Relaxed structures: I4/mmm SrO2(001) on C2/c BiVO4(010)

2 cells of SrO2(001) on 1 of BiVO4(010), with [1-10] along [001]; the film is strained by +2.5% and +2.3% in the plane and −1.0% along its normal. The learned potential PET-MAD placed the film on the substrate, for up to three pairs of terminations. DFT then relaxed up to 6 Å on each side of the interface, with the rest of the substrate held and the rest of the film rigid, and the same atoms of each slab alone.

The interface (8 Bi, 56 O, 12 Sr and 8 V atoms), relaxed in r2SCAN+rVV10:
84
Lattice="5.1104 0 0 0.0016 5.1177 0 0 0 56" pbc="T T F"
O 2.017 1.145 7.126
O 0.517 3.979 7.131
V 1.276 0.001 8.068
Bi 3.841 2.563 8.102
O 5.075 0.831 8.974
O 2.606 4.291 8.955
O 2.585 1.801 9.914
O 5.09 3.321 9.907
V 1.279 2.558 10.809
Bi 3.837 5.117 10.811
O 1.96 3.794 11.749
O 0.594 1.327 11.755
O 3.12 1.288 12.857
O 4.547 3.829 12.857
Bi 1.278 0 13.774
V 3.834 2.559 13.779
O 0 1.835 14.695
O 2.557 3.282 14.695
O 2.556 0.724 15.734
O 0.001 4.394 15.734
V 3.833 0 16.65
Bi 1.278 2.559 16.655
O 4.546 1.271 17.572
O 3.121 3.847 17.572
O 1.991 1.271 18.639
O 0.566 3.847 18.639
V 1.278 0 19.561
Bi 3.834 2.559 19.556
O 0.001 0.724 20.477
O 2.556 4.394 20.477
O 2.555 1.835 21.516
O 0.001 3.282 21.516
Bi 3.833 0 22.437
V 1.278 2.559 22.432
O 0.565 1.288 23.354
O 1.992 3.83 23.354
O 3.137 1.32 24.464
O 4.518 3.793 24.471
Bi 1.287 0.01 25.393
V 3.833 2.556 25.415
O 0.035 1.812 26.301
O 2.544 3.334 26.314
O 2.565 0.856 27.223
O 0.042 4.3 27.303
V 3.832 0.027 28.143
Bi 1.297 2.58 28.18
O 4.598 1.19 29.069
O 2.983 4.03 29.069
O 2.387 1.376 30.806
O 0.023 3.849 30.821
Sr 5.013 1.347 31.622
Sr 2.527 3.942 31.618
O 2.425 1.424 32.303
O 0.023 3.904 32.317
O 5.01 1.349 34.127
O 2.529 3.945 34.127
Sr 2.479 1.365 34.864
Sr 5.052 3.916 34.864
O 5.042 1.358 35.608
O 2.488 3.917 35.608
O 2.487 1.358 37.399
O 5.043 3.917 37.399
Sr 5.043 1.359 38.147
Sr 2.488 3.918 38.147
O 2.487 1.358 38.895
O 5.043 3.917 38.895
O 5.042 1.358 40.686
O 2.488 3.917 40.686
Sr 2.487 1.359 41.434
Sr 5.043 3.918 41.434
O 5.042 1.358 42.182
O 2.488 3.917 42.182
O 2.487 1.358 43.973
O 5.043 3.917 43.973
Sr 5.028 1.359 44.714
Sr 2.474 3.918 44.714
O 2.467 1.36 45.461
O 5.023 3.919 45.461
O 5.036 1.357 47.259
O 2.482 3.916 47.259
Sr 2.475 1.351 47.971
Sr 5.032 3.91 47.971
O 5.028 1.347 48.766
O 2.474 3.906 48.766

The strained slab of I4/mmm SrO2(001) alone (24 O and 12 Sr atoms), relaxed in r2SCAN+rVV10:
36
Lattice="5.1104 0 0 0.0016 5.1177 0 0 0 32" pbc="T T F"
O 2.5 1.414 7.041
O 5.056 3.973 7.041
Sr 5.063 1.414 7.843
Sr 2.508 3.973 7.843
O 2.507 1.417 8.541
O 5.063 3.977 8.541
O 5.018 1.45 10.338
O 2.464 4.006 10.336
Sr 2.507 1.417 11.069
Sr 5.063 3.975 11.071
O 5.1 1.388 11.816
O 2.545 3.946 11.816
O 2.544 1.388 13.606
O 5.1 3.947 13.606
Sr 5.1 1.389 14.354
Sr 2.546 3.948 14.354
O 2.544 1.388 15.103
O 5.1 3.946 15.103
O 5.099 1.388 16.893
O 2.545 3.947 16.893
Sr 2.545 1.389 17.642
Sr 5.101 3.948 17.642
O 5.1 1.388 18.39
O 2.545 3.946 18.39
O 2.544 1.388 20.18
O 5.1 3.947 20.18
Sr 5.085 1.389 20.921
Sr 2.531 3.947 20.921
O 2.524 1.39 21.669
O 5.08 3.949 21.669
O 5.093 1.387 23.467
O 2.539 3.945 23.467
Sr 2.533 1.381 24.178
Sr 5.089 3.94 24.178
O 5.085 1.377 24.973
O 2.531 3.935 24.973

The interface (8 Bi, 56 O, 12 Sr and 8 V atoms), relaxed in r2SCAN+rVV10:
84
Lattice="5.1104 0 0 0.0016 5.1177 0 0 0 56" pbc="T T F"
O 2.406 1.825 7.117
O 0.123 3.327 7.146
V 1.275 2.559 8.072
Bi 3.843 5.098 8.103
O 0.452 1.229 8.958
O 2.111 3.873 8.97
O 3.075 1.259 9.915
O 4.592 3.86 9.916
Bi 1.28 0.001 10.818
V 3.83 2.558 10.814
O 5.068 1.871 11.755
O 2.597 3.245 11.76
O 2.556 0.724 12.846
O 0.001 4.394 12.846
V 3.833 0 13.762
Bi 1.278 2.559 13.767
O 4.546 1.271 14.684
O 3.121 3.847 14.684
O 1.991 1.271 15.752
O 0.566 3.847 15.752
V 1.278 0 16.674
Bi 3.834 2.559 16.669
O 0.001 0.724 17.59
O 2.556 4.394 17.59
O 2.555 1.835 18.628
O 0.001 3.282 18.628
Bi 3.833 0 19.55
V 1.278 2.559 19.545
O 0.565 1.288 20.466
O 1.992 3.83 20.466
O 3.12 1.288 21.534
O 4.547 3.829 21.534
Bi 1.278 0 22.451
V 3.834 2.559 22.456
O 0 1.835 23.372
O 2.557 3.282 23.372
O 2.593 0.697 24.468
O 5.072 4.426 24.471
V 3.831 0 25.418
Bi 1.283 2.553 25.396
O 4.599 1.291 26.316
O 3.084 3.813 26.308
O 2.123 1.28 27.25
O 0.454 3.808 27.294
V 1.291 0 28.15
Bi 3.845 2.548 28.191
O 0.165 0.833 29.076
O 2.444 4.332 29.078
O 2.627 1.419 30.814
O 5.097 3.785 30.824
Sr 0.065 1.278 31.626
Sr 2.585 3.903 31.63
O 2.646 1.382 32.311
O 0.012 3.788 32.321
O 0.027 1.297 34.133
O 2.547 3.929 34.136
Sr 2.602 1.323 34.872
Sr 0.039 3.865 34.872
O 0.073 1.297 35.615
O 2.629 3.856 35.615
O 2.628 1.297 37.405
O 0.074 3.856 37.405
Sr 0.073 1.298 38.154
Sr 2.629 3.857 38.154
O 2.628 1.297 38.902
O 0.074 3.856 38.902
O 0.073 1.297 40.692
O 2.629 3.856 40.692
Sr 2.629 1.298 41.441
Sr 0.074 3.857 41.441
O 0.073 1.297 42.189
O 2.629 3.856 42.189
O 2.628 1.297 43.979
O 0.074 3.856 43.979
Sr 0.059 1.298 44.72
Sr 2.615 3.857 44.72
O 2.608 1.299 45.467
O 0.054 3.858 45.467
O 0.067 1.296 47.266
O 2.623 3.855 47.266
Sr 2.617 1.29 47.977
Sr 0.062 3.849 47.977
O 0.059 1.286 48.772
O 2.615 3.845 48.772
